Relaxed crystal structures

Na2WReO6 (Fm-3m), relaxed in r2SCAN:
{"group": "Fm-3m", "cell": {"a": 7.733}, "sites": [["Na", "8c", 0.25, 0.25, 0.25], ["Re", "4a", 0, 0, 0], ["W", "4b", 0.5, 0.5, 0.5], ["O", "24e", 0.2518, 0, 0]]}

Ba2VWO6 (Fm-3m), relaxed in r2SCAN:
{"group": "Fm-3m", "cell": {"a": 8.078}, "sites": [["Ba", "8c", 0.25, 0.25, 0.25], ["V", "4a", 0, 0, 0], ["W", "4b", 0.5, 0.5, 0.5], ["O", "24e", 0.2589, 0, 0]]}

NaRuWO6 (F-43m), relaxed in r2SCAN:
{"group": "F-43m", "cell": {"a": 7.607}, "sites": [["Na", "4c", 0.25, 0.25, 0.25], ["Ru", "4a", 0, 0, 0], ["W", "4b", 0.5, 0.5, 0.5], ["O", "24f", 0.2506, 0, 0]]}

Sr2VWO6 (I4/m), relaxed in HSE06:
{"group": "I4/m", "cell": {"a": 5.582, "c": 7.951}, "sites": [["Sr", "4d", 0, 0.5, 0.25], ["V", "2a", 0, 0, 0], ["W", "2b", 0, 0, 0.5], ["O", "4e", 0, 0, 0.2586], ["O", "8h", 0.2272, 0.2921, 0]]}
